Relaxed crystal structures

Cu3VO4 (I-42m), relaxed in PBE:
{"group": "I-42m", "cell": {"a": 4.586, "c": 9.038}, "sites": [["V", "2a", 0, 0, 0], ["Cu", "2b", 0, 0, 0.5], ["Cu", "4d", 0, 0.5, 0.25], ["O", "8i", 0.2234, 0.2234, 0.1131]]}

NaCu3O2 (Ibam), relaxed in PBE:
{"group": "Ibam", "cell": {"a": 5.974, "b": 9.593, "c": 5.564}, "sites": [["Na", "4b", 0.5, 0, 0.25], ["Cu", "4c", 0, 0, 0], ["Cu", "8e", 0.25, 0.25, 0.25], ["O", "8j", 0.2546, 0.1194, 0]]}

LiCu3O2 (Ibam), relaxed in PBE:
{"group": "Ibam", "cell": {"a": 5.669, "b": 9.139, "c": 5.275}, "sites": [["Li", "4b", 0.5, 0, 0.25], ["Cu", "4c", 0, 0, 0], ["Cu", "8e", 0.25, 0.25, 0.25], ["O", "8j", 0.2924, 0.1047, 0]]}
